Relaxed structures: Pm-3m LaAlO3(100) on Fm-3m RbI(100)

4 cells of LaAlO3(100) on 2 of RbI(100), with [001] along [001]; the film is strained by −3.1% and −3.1% in the plane and +2.5% along its normal. The learned potential PET-MAD placed the film on the substrate, for up to three pairs of terminations. DFT then relaxed up to 6 Å on each side of the interface, with the rest of the substrate held and the rest of the film rigid, and the same atoms of each slab alone.

The interface (20 Al, 10 I, 20 La, 60 O and 10 Rb atoms), relaxed in r2SCAN+rVV10:
120
Lattice="5.1726 5.1726 0 -5.1726 5.1726 0 0 0 50.4" pbc="T T F"
Rb 0.001 0.005 7.287
I -2.587 2.59 7.263
I 2.586 2.59 7.263
Rb 0.001 5.177 7.287
Rb -2.576 2.596 10.925
Rb 2.597 2.596 10.925
I -0.005 5.175 10.933
I 5.168 5.175 10.933
Rb 0 0 14.59
I -2.586 2.586 14.59
I 2.586 2.586 14.59
Rb 0 5.173 14.59
I -0.019 5.196 18.095
I -0.002 0.006 18.328
Rb -2.588 2.593 18.346
Rb 2.563 2.614 18.318
Rb -0.118 5.305 21.637
Rb -0.052 0.063 21.982
I 2.471 2.714 22.113
I -2.616 2.632 22.177
O -0.202 5.396 24.158
La 1.027 4.168 25.519
La -1.419 6.614 25.544
O 1.012 1.552 25.557
O 3.643 4.183 25.556
O -1.735 3.95 25.743
O 1.245 6.93 25.743
La -1.543 1.566 25.785
La -4.097 4.119 25.863
O -0.086 5.281 27.445
O -0.099 0.121 27.612
Al 1.068 1.586 27.574
O -0.408 2.684 27.644
O 2.168 3.028 27.634
Al -1.541 4.143 27.626
Al 3.609 4.127 27.574
O -2.682 5.601 27.571
O 2.511 5.603 27.644
Al 1.052 6.736 27.626
O -0.406 7.877 27.571
O -2.994 3.016 27.845
La -1.545 1.567 29.589
O 1.044 1.552 29.563
La -4.146 4.168 29.622
O -1.487 4.214 29.561
La 1.045 4.15 29.57
O 3.643 4.152 29.563
O 0.981 6.682 29.561
La -1.558 6.753 29.576
O -0.254 0.276 31.516
Al 1.039 1.569 31.516
O -2.84 2.863 31.516
O -0.254 2.863 31.516
O 2.332 2.863 31.516
Al -1.547 4.156 31.516
Al 3.626 4.156 31.516
O -2.84 5.449 31.516
O -0.254 5.449 31.516
O 2.332 5.449 31.516
Al 1.039 6.742 31.516
O -0.254 8.035 31.516
La -1.547 1.57 33.451
O 1.039 1.569 33.451
La -4.133 4.156 33.451
O -1.547 4.156 33.451
La 1.039 4.156 33.451
O 3.626 4.156 33.451
La -1.547 6.742 33.451
O 1.039 6.742 33.451
O -0.254 0.276 35.386
Al 1.039 1.569 35.386
O -2.84 2.863 35.386
O -0.254 2.863 35.386
O 2.332 2.863 35.386
Al -1.547 4.156 35.386
Al 3.626 4.156 35.386
O -2.84 5.449 35.386
O -0.254 5.449 35.386
O 2.332 5.449 35.386
Al 1.039 6.742 35.386
O -0.254 8.035 35.386
La -1.547 1.57 37.321
O 1.039 1.569 37.321
La -4.133 4.156 37.321
O -1.547 4.156 37.321
La 1.039 4.156 37.321
O 3.626 4.156 37.321
La -1.547 6.742 37.321
O 1.039 6.742 37.321
O -0.252 5.446 39.14
O -0.253 0.274 39.201
Al 1.032 1.56 39.225
O -0.26 2.851 39.245
Al -1.534 4.168 39.248
Al 3.634 4.162 39.225
O -2.85 5.442 39.245
O 2.343 5.454 39.245
Al 1.027 6.728 39.248
O -0.247 8.044 39.245
O -2.839 2.861 39.342
O 2.333 2.861 39.27
La -1.518 1.542 41.189
O 0.995 1.524 41.175
La 1.09 4.107 41.184
La -4.164 4.188 41.192
O 3.671 4.199 41.175
O -1.417 4.283 41.186
O 0.91 6.611 41.187
La -1.598 6.794 41.186
O -2.839 2.862 42.869
O 2.333 2.862 42.964
Al -1.642 4.06 42.988
Al 1.136 6.838 42.989
O -0.253 0.276 43.113
Al 1.058 1.588 43.074
O -0.203 3.052 43.148
Al 3.607 4.138 43.074
O 2.143 5.397 43.148
O -2.652 5.499 43.146
O -0.303 7.847 43.148

The strained slab of Pm-3m LaAlO3(100) alone (20 Al, 20 La and 60 O atoms), relaxed in r2SCAN+rVV10:
100
Lattice="5.1726 5.1726 0 -5.1726 5.1726 0 0 0 32" pbc="T T F"
O -0.288 5.483 6.511
La -1.508 6.703 7.835
O 1.037 1.579 7.899
O 3.615 4.158 7.899
La 0.905 4.29 7.888
O -1.797 3.971 8.072
O 1.224 6.991 8.072
La -1.593 1.616 8.19
La -4.173 4.195 8.15
O -0.424 5.619 9.768
O -0.412 0.435 9.925
Al 1.05 1.618 9.908
O -0.127 3.025 9.909
Al 3.577 4.145 9.909
O 2.17 5.322 9.909
O 2.476 2.719 10.007
Al -1.577 4.171 9.964
O -3.026 5.313 9.99
Al 1.024 6.772 9.964
O -0.119 8.221 9.99
O -2.705 2.727 10.192
O 0.999 1.58 11.904
La -4.148 4.171 11.932
O -1.496 4.232 11.899
La 1.039 4.155 11.912
O 3.615 4.196 11.904
O 0.963 6.691 11.899
La -1.566 6.761 11.907
La -1.546 1.568 11.956
O -0.266 0.288 13.856
Al 1.027 1.581 13.856
O -2.853 2.875 13.856
O -0.266 2.875 13.856
O 2.32 2.875 13.856
Al -1.559 4.168 13.856
Al 3.613 4.168 13.856
O -2.853 5.461 13.856
O -0.266 5.461 13.856
O 2.32 5.461 13.856
Al 1.027 6.754 13.856
O -0.266 8.047 13.856
La -1.559 1.582 15.791
O 1.027 1.581 15.791
La -4.146 4.168 15.791
O -1.559 4.168 15.791
La 1.027 4.168 15.791
O 3.613 4.168 15.791
La -1.559 6.754 15.791
O 1.027 6.754 15.791
O -0.266 0.288 17.726
Al 1.027 1.581 17.726
O -2.853 2.875 17.726
O -0.266 2.875 17.726
O 2.32 2.875 17.726
Al -1.559 4.168 17.726
Al 3.613 4.168 17.726
O -2.853 5.461 17.726
O -0.266 5.461 17.726
O 2.32 5.461 17.726
Al 1.027 6.754 17.726
O -0.266 8.047 17.726
La -1.559 1.582 19.66
O 1.027 1.581 19.66
La -4.146 4.168 19.66
O -1.559 4.168 19.66
La 1.027 4.168 19.66
O 3.613 4.168 19.66
La -1.559 6.754 19.66
O 1.027 6.754 19.66
O -0.265 0.286 21.541
O -0.264 5.458 21.48
Al 1.02 1.573 21.564
O -0.272 2.863 21.585
O 2.321 2.872 21.609
Al -1.546 4.18 21.588
Al 3.622 4.174 21.565
O -2.863 5.454 21.585
O 2.331 5.466 21.585
Al 1.014 6.74 21.588
O -0.259 8.056 21.584
O -2.851 2.873 21.682
O 0.982 1.536 23.515
La -1.53 1.554 23.529
La 1.077 4.119 23.524
La -4.177 4.2 23.531
O 3.658 4.211 23.515
O -1.43 4.295 23.526
O 0.898 6.623 23.526
La -1.61 6.806 23.525
O -2.851 2.874 25.209
O 2.321 2.874 25.303
Al -1.655 4.072 25.328
Al 1.123 6.85 25.329
Al 1.046 1.6 25.413
Al 3.595 4.15 25.414
O -0.266 0.288 25.453
O -0.215 3.064 25.487
O 2.131 5.409 25.487
O -2.664 5.511 25.486
O -0.316 7.859 25.487

The interface (20 Al, 10 I, 20 La, 60 O and 10 Rb atoms), relaxed in r2SCAN+rVV10:
120
Lattice="5.1726 5.1726 0 -5.1726 5.1726 0 0 0 50.4" pbc="T T F"
Rb 0.001 0.005 6.926
I -2.587 2.59 6.902
I 2.586 2.59 6.902
Rb 0.001 5.177 6.926
Rb -2.576 2.596 10.565
Rb 2.597 2.596 10.565
I -0.005 5.175 10.572
I 5.168 5.175 10.572
Rb 0 0 14.229
I -2.586 2.586 14.229
I 2.586 2.586 14.229
Rb 0 5.173 14.229
I -0.18 5.271 17.832
Rb 2.634 7.627 17.787
Rb 2.482 2.808 17.952
I -4.997 5.122 17.973
Rb -1.343 5.323 21.22
I 2.624 6.765 21.233
I 1.469 2.774 22.124
Rb -0.254 9.407 23.126
O -0.997 5.278 24.003
O 1.567 7.911 24.149
La -1.311 2.988 24.268
La 1.289 5.603 24.259
O 2.737 4.169 25.702
O 0.06 1.618 25.77
O 0.213 4.132 25.935
Al -1.231 5.517 25.903
O 2.736 6.667 26.011
Al 1.375 8.091 25.995
Al 1.477 2.822 26.111
O -2.36 4.084 26.134
O 0.15 6.705 26.114
Al 4.044 5.411 26.194
O -2.489 6.723 26.213
O 0.15 9.37 26.194
La -1.118 7.978 27.947
La -1.172 2.889 28.006
O 1.407 2.904 27.965
La -3.695 5.415 27.958
O -1.109 5.403 28.021
La 1.394 5.464 27.997
O 3.984 5.455 28.003
O 1.459 7.998 28.004
O 0.285 1.42 29.914
Al 1.439 2.853 29.941
O -2.578 4.279 29.936
O 2.588 4.284 29.938
Al -1.149 5.438 29.947
Al 4.023 5.434 29.941
O 0.28 6.596 29.944
O -2.306 6.869 29.924
Al 1.435 8.026 29.947
O 0.005 9.177 29.937
O 0.008 4.005 29.964
O 2.869 6.87 29.956
La -1.15 2.851 31.886
O 1.437 2.851 31.886
La -3.736 5.437 31.886
O -1.15 5.437 31.886
La 1.437 5.437 31.886
O 4.023 5.437 31.886
La -1.15 8.024 31.886
O 1.437 8.024 31.886
O 0.143 1.558 33.82
Al 1.437 2.851 33.82
O -2.443 4.144 33.82
O 0.143 4.144 33.82
O 2.73 4.144 33.82
Al -1.15 5.437 33.82
Al 4.023 5.437 33.82
O -2.443 6.731 33.82
O 0.143 6.731 33.82
O 2.73 6.731 33.82
Al 1.437 8.024 33.82
O 0.143 9.317 33.82
La -1.15 2.851 35.755
O 1.437 2.851 35.755
La -3.736 5.437 35.755
O -1.15 5.437 35.755
La 1.437 5.437 35.755
O 4.023 5.437 35.755
La -1.15 8.024 35.755
O 1.437 8.024 35.755
O 0.143 1.558 37.69
Al 1.437 2.851 37.69
O -2.443 4.144 37.69
O 0.143 4.144 37.69
O 2.73 4.144 37.69
Al -1.15 5.437 37.69
Al 4.023 5.437 37.69
O -2.443 6.731 37.69
O 0.143 6.731 37.69
O 2.73 6.731 37.69
Al 1.437 8.024 37.69
O 0.143 9.317 37.69
La -1.117 2.82 39.647
O 1.473 2.815 39.605
La 1.469 5.406 39.648
O 4.059 5.402 39.605
La -3.771 5.473 39.617
O -1.192 5.479 39.632
La -1.185 8.06 39.617
O 1.395 8.066 39.632
O 0.125 4.161 41.341
O 2.714 6.749 41.341
O 0.187 1.516 41.493
O 2.772 4.103 41.493
Al -1.115 5.401 41.474
Al 1.472 7.987 41.474
O -2.405 6.695 41.631
O 0.18 9.279 41.631
Al 1.353 2.936 41.652
Al 3.94 5.522 41.652
O -2.477 4.179 41.911
O 0.11 6.764 41.91
La -3.943 5.65 43.339
La -1.357 8.236 43.339
O 1.589 2.697 43.532
O 4.175 5.284 43.533

The strained slab of Pm-3m LaAlO3(100) alone (20 Al, 20 La and 60 O atoms), relaxed in r2SCAN+rVV10:
100
Lattice="5.1726 5.1726 0 -5.1726 5.1726 0 0 0 33.6" pbc="T T F"
O -0.983 5.26 7.031
O 1.609 7.851 7.032
La -1.339 3.035 7.268
La 1.247 5.622 7.272
O 0.06 1.636 8.734
O 2.688 4.18 8.717
Al -1.247 5.526 8.912
Al 1.342 8.115 8.912
O 0.187 4.135 8.961
O 2.732 6.682 8.961
Al 1.458 2.826 9.131
O -2.392 4.088 9.079
Al 4.042 5.41 9.131
O 0.153 6.716 9.067
O -2.498 6.734 9.214
O 0.134 9.367 9.214
La -3.718 5.414 10.948
La -1.127 7.995 10.933
La -1.194 2.889 10.987
O 1.39 2.9 10.967
O -1.124 5.411 10.985
La 1.394 5.475 10.976
O 3.968 5.478 10.967
O 1.458 7.993 10.985
O 0.263 1.433 12.898
Al 1.426 2.858 12.919
O 0.003 4.02 12.943
O -2.58 4.276 12.911
O 2.588 4.281 12.911
Al -1.161 5.444 12.924
Al 4.011 5.442 12.919
O 0.258 6.61 12.92
O -2.326 6.866 12.909
O 2.848 6.866 12.943
Al 1.424 8.029 12.924
O 0.003 9.194 12.909
La -1.161 2.857 14.862
O 1.425 2.857 14.862
La -3.747 5.443 14.862
O -1.161 5.443 14.862
La 1.425 5.443 14.862
O 4.012 5.443 14.862
La -1.161 8.029 14.862
O 1.425 8.029 14.862
O 0.132 1.564 16.797
Al 1.425 2.857 16.797
O -2.454 4.15 16.797
O 0.132 4.15 16.797
O 2.718 4.15 16.797
Al -1.161 5.443 16.797
Al 4.012 5.443 16.797
O -2.454 6.736 16.797
O 0.132 6.736 16.797
O 2.718 6.736 16.797
Al 1.425 8.029 16.797
O 0.132 9.322 16.797
La -1.161 2.857 18.732
O 1.425 2.857 18.732
La -3.747 5.443 18.732
O -1.161 5.443 18.732
La 1.425 5.443 18.732
O 4.012 5.443 18.732
La -1.161 8.029 18.732
O 1.425 8.029 18.732
O 0.132 1.564 20.667
Al 1.425 2.857 20.667
O -2.454 4.15 20.667
O 0.132 4.15 20.667
O 2.718 4.15 20.667
Al -1.161 5.443 20.667
Al 4.012 5.443 20.667
O -2.454 6.736 20.667
O 0.132 6.736 20.667
O 2.718 6.736 20.667
Al 1.425 8.029 20.667
O 0.132 9.322 20.667
La -1.128 2.826 22.624
O 1.462 2.821 22.582
La 1.458 5.412 22.625
O 4.048 5.407 22.582
La -3.782 5.479 22.594
O -1.203 5.485 22.609
La -1.196 8.065 22.594
O 1.383 8.072 22.609
O 0.114 4.167 24.318
O 2.703 6.755 24.318
O 0.176 1.521 24.47
O 2.761 4.108 24.47
Al -1.126 5.407 24.451
Al 1.46 7.993 24.451
Al 1.342 2.941 24.629
Al 3.929 5.527 24.629
O -2.417 6.701 24.608
O 0.169 9.285 24.608
O -2.489 4.184 24.888
O 0.099 6.769 24.887
La -3.955 5.656 26.316
La -1.368 8.242 26.316
O 1.577 2.703 26.509
O 4.164 5.29 26.509

The interface (20 Al, 10 I, 20 La, 60 O and 10 Rb atoms), relaxed in r2SCAN+rVV10:
120
Lattice="5.1726 5.1726 0 -5.1726 5.1726 0 0 0 50.4" pbc="T T F"
I -2.587 2.59 6.943
I 2.586 2.59 6.943
Rb 0.001 0.005 6.968
Rb 0.001 5.177 6.968
Rb -2.576 2.596 10.606
Rb 2.597 2.596 10.606
I -0.005 5.175 10.614
I 5.168 5.175 10.614
Rb 0 0 14.271
I -2.586 2.586 14.271
I 2.586 2.586 14.271
Rb 0 5.173 14.271
I 0.005 5.14 17.93
I -5.144 5.162 17.914
Rb 2.593 7.726 17.87
Rb -2.558 7.75 17.988
I 2.583 7.688 21.402
Rb -5.046 5.234 21.55
Rb 0.09 5.192 21.602
I -2.486 7.784 21.767
O 3.181 5.522 24.526
O 0.436 8.27 24.529
O 0.772 3.197 24.6
O -4.525 5.738 24.612
O 0.642 5.731 24.628
O -1.891 5.858 24.598
Al -3.314 6.945 24.578
Al 1.923 7.01 24.554
O -1.939 3.147 24.667
Al -0.635 4.451 24.685
Al -0.551 9.709 24.703
O -3.118 7.141 26.441
La -0.655 1.887 26.465
La -3.2 4.432 26.463
O -0.655 4.433 26.538
La 1.903 4.491 26.492
La -0.596 6.99 26.492
O 1.96 7.047 26.488
O -0.73 9.531 26.489
O -4.51 5.74 28.34
O 0.643 3.142 28.433
O -1.937 3.161 28.45
O -1.935 5.741 28.435
O 0.66 5.738 28.427
O 3.254 5.756 28.435
Al -3.213 7.047 28.428
Al 1.955 7.042 28.447
O 0.658 8.331 28.435
Al -0.646 9.614 28.438
Al -0.645 4.443 28.459
O -1.936 8.335 28.496
La -0.637 1.864 30.372
La -3.224 4.45 30.372
O -0.637 4.45 30.372
La 1.949 4.45 30.372
O -3.224 7.036 30.372
La -0.637 7.036 30.372
O 1.949 7.036 30.372
O -0.637 9.623 30.372
O -1.931 3.157 32.307
O 0.656 3.157 32.307
Al -0.637 4.45 32.307
O -4.517 5.743 32.307
O -1.931 5.743 32.307
O 0.656 5.743 32.307
O 3.242 5.743 32.307
Al -3.224 7.036 32.307
Al 1.949 7.036 32.307
O -1.931 8.329 32.307
O 0.656 8.329 32.307
Al -0.637 9.623 32.307
La -0.637 1.864 34.242
La -3.224 4.45 34.242
O -0.637 4.45 34.242
La 1.949 4.45 34.242
O -3.224 7.036 34.242
La -0.637 7.036 34.242
O 1.949 7.036 34.242
O -0.637 9.623 34.242
O -1.931 3.157 36.177
O 0.656 3.157 36.177
Al -0.637 4.45 36.177
O -4.517 5.743 36.177
O -1.931 5.743 36.177
O 0.656 5.743 36.177
O 3.242 5.743 36.177
Al -3.224 7.036 36.177
Al 1.949 7.036 36.177
O -1.931 8.329 36.177
O 0.656 8.329 36.177
Al -0.637 9.623 36.177
La -0.649 1.877 38.093
La -3.216 4.443 38.091
O -0.658 4.429 38.103
La 1.932 4.467 38.112
La -0.625 7.025 38.111
O -3.16 7.1 38.106
O 1.97 7.057 38.103
O -0.701 9.558 38.107
O -4.511 5.736 39.803
O 0.637 3.144 40.046
O -1.931 5.737 40.048
O 0.663 5.736 39.958
O 3.253 5.761 40.047
Al -3.23 7.031 40.029
O 0.66 8.329 40.049
Al -0.633 9.628 40.029
O -1.935 3.161 40.08
Al -0.61 4.478 40.093
Al 1.921 7.009 40.093
O -1.937 8.335 40.234
La -0.63 1.858 41.81
La -3.235 4.463 41.808
O -3.44 6.822 41.925
O -0.423 9.838 41.926
La 2.045 4.358 42.123
O -0.634 4.456 42.089
O 1.945 7.034 42.09
La -0.739 7.141 42.121
O -1.935 8.336 43.482

The strained slab of Pm-3m LaAlO3(100) alone (20 Al, 20 La and 60 O atoms), relaxed in r2SCAN+rVV10:
100
Lattice="5.1726 5.1726 0 -5.1726 5.1726 0 0 0 32" pbc="T T F"
O 0.849 3.208 6.512
O 3.195 5.554 6.512
O -1.879 5.939 6.512
O 0.464 8.283 6.512
O -1.93 3.16 6.552
Al -0.619 4.47 6.583
Al 1.933 7.022 6.583
O 0.657 5.745 6.709
Al -3.319 6.942 6.664
Al -0.538 9.723 6.664
O -4.514 5.745 6.801
La -0.664 1.894 8.467
La -3.195 4.425 8.468
O -0.683 4.406 8.485
La 1.904 4.499 8.472
La -0.59 6.993 8.473
O 1.998 7.086 8.485
O -3.087 7.174 8.468
O -0.772 9.49 8.468
O -4.52 5.75 10.31
O 0.652 3.156 10.419
Al -0.643 4.445 10.442
O -1.941 5.73 10.419
O 0.653 5.75 10.394
O 3.247 5.751 10.419
Al 1.958 7.046 10.442
Al -3.208 7.053 10.419
O 0.673 8.344 10.418
Al -0.65 9.611 10.419
O -1.924 3.154 10.466
O -1.924 8.327 10.528
La -0.636 1.866 12.359
La -3.222 4.452 12.359
O -0.636 4.452 12.359
La 1.951 4.452 12.359
O -3.222 7.039 12.359
La -0.636 7.039 12.359
O 1.951 7.039 12.359
O -0.636 9.625 12.359
O -1.929 3.159 14.294
O 0.657 3.159 14.294
Al -0.636 4.452 14.294
O -4.515 5.746 14.294
O -1.929 5.746 14.294
O 0.657 5.746 14.294
O 3.244 5.745 14.294
Al -3.222 7.039 14.294
Al 1.951 7.039 14.294
O -1.929 8.332 14.294
O 0.657 8.332 14.294
Al -0.636 9.625 14.294
La -0.636 1.866 16.229
La -3.222 4.452 16.229
O -0.636 4.452 16.229
La 1.951 4.452 16.229
O -3.222 7.039 16.229
La -0.636 7.039 16.229
O 1.951 7.039 16.229
O -0.636 9.625 16.229
O -1.929 3.159 18.164
O 0.657 3.159 18.164
Al -0.636 4.452 18.164
O -4.515 5.746 18.164
O -1.929 5.746 18.164
O 0.657 5.746 18.164
O 3.244 5.745 18.164
Al -3.222 7.039 18.164
Al 1.951 7.039 18.164
O -1.929 8.332 18.164
O 0.657 8.332 18.164
Al -0.636 9.625 18.164
La -0.648 1.88 20.08
La -3.214 4.446 20.078
O -0.657 4.432 20.09
La 1.934 4.47 20.099
La -0.623 7.028 20.099
O -3.158 7.102 20.093
O 1.971 7.06 20.09
O -0.699 9.561 20.094
O -4.509 5.738 21.79
O 0.665 5.739 21.945
O 0.639 3.147 22.033
O -1.929 5.74 22.035
O 3.255 5.763 22.034
Al -3.228 7.034 22.016
O 0.662 8.331 22.036
Al -0.632 9.63 22.016
O -1.933 3.164 22.067
Al -0.608 4.481 22.08
Al 1.923 7.012 22.08
O -1.936 8.338 22.221
La -0.628 1.861 23.797
La -3.234 4.465 23.795
O -3.439 6.825 23.912
O -0.421 9.841 23.913
La 2.046 4.361 24.11
O -0.632 4.458 24.076
O 1.947 7.036 24.077
La -0.737 7.144 24.108
O -1.933 8.339 25.469
